Relaxed point defects in BaLaMgRuO6 (R3)

Each is one defect in a periodic cell, named by the atoms that it adds and removes. Nearby atoms may have rearranged, and its site needn't be the most stable one. Unless it was free, the lattice is the bulk crystal's, which may come from another functional.

One O vacancy (Ba8La8Mg8O47Ru8, net moment 1.6 μB), relaxed in r2SCAN:
79
Lattice="-5.6523 3.2634 9.1618 -5.6523 -3.2634 -9.1618 0 0 27.4853" pbc="T T T"
Ru -5.655 -3.259 -9.135
Ba -5.647 -3.248 -5.721
O -7.008 -2.177 -3.358
O -5.412 -1.565 -1.122
Ru -5.637 -0.009 0.019
O -6.9 -1.069 1.063
O -9.851 -0.559 1.184
O -4.116 -0.471 1.236
Mg -8.486 -1.622 2.287
Ba -5.677 0.005 3.43
O -8.289 0.086 3.412
O -4.187 -2.209 3.685
Ru -5.648 -3.254 4.566
Ru -8.455 1.625 4.573
O -4.014 0.456 5.503
O -9.783 0.62 5.594
O -6.056 -1.723 5.74
O -7.046 0.993 5.776
Mg -5.644 -0.016 6.863
O -4.154 -0.942 7.903
O -5.455 1.765 7.947
Ba -8.458 1.609 8.029
Ba -2.831 1.626 8.031
O -1.364 -0.668 8.248
O -7.016 -0.662 8.288
Ru -2.846 -1.614 9.172
O -6.922 2.189 10.246
O -8.96 -0.1 10.263
La -0.124 -0.068 10.312
O -3.203 -0.033 10.316
O -7.09 -2.257 10.373
La -5.654 -0.088 10.356
Mg -8.52 1.477 11.342
O -7.033 0.719 12.507
O -1.353 0.68 12.513
O -5.466 -1.519 12.551
O -4.252 1.011 12.788
Ru -5.659 0.031 13.74
O -6.954 -1.017 14.797
O -9.87 -0.627 14.903
O -4.211 -0.521 14.919
O -6.068 1.602 14.869
La -2.879 1.64 14.861
La -8.523 1.497 15.002
Mg -2.847 -1.63 16.028
Mg -5.649 3.261 16.041
O -4.103 2.269 16.981
Ba -5.665 0.02 17.169
Ba -0.024 0 17.169
O -8.326 0.053 17.157
O -2.608 0.061 17.158
O -4.259 -2.247 17.421
Ru -2.829 1.606 18.303
La -8.536 -1.511 19.27
O -4.15 0.571 19.314
O -9.855 0.65 19.353
O -6.07 -1.713 19.498
La -2.881 -1.615 19.451
O -7.097 0.978 19.518
Mg -5.655 -0.002 20.622
O -4.103 -0.947 21.615
O -5.437 1.791 21.647
Ba -8.489 1.624 21.779
Ba -2.822 1.616 21.761
O -1.33 -0.669 22.018
O -6.977 -0.634 22.05
Ru -8.426 -1.594 22.932
O -6.91 2.172 23.916
O -3.161 -0.069 24.042
O -9.044 0.012 24.069
La -5.636 -0.016 24.132
La -0.126 0.023 24.137
Mg -2.842 1.614 25.172
O -6.989 0.617 26.231
O -1.376 0.687 26.283
O -4.266 0.961 26.482
O -6.067 1.574 28.601
Mg -5.648 3.233 29.78
O -3.993 2.136 30.648
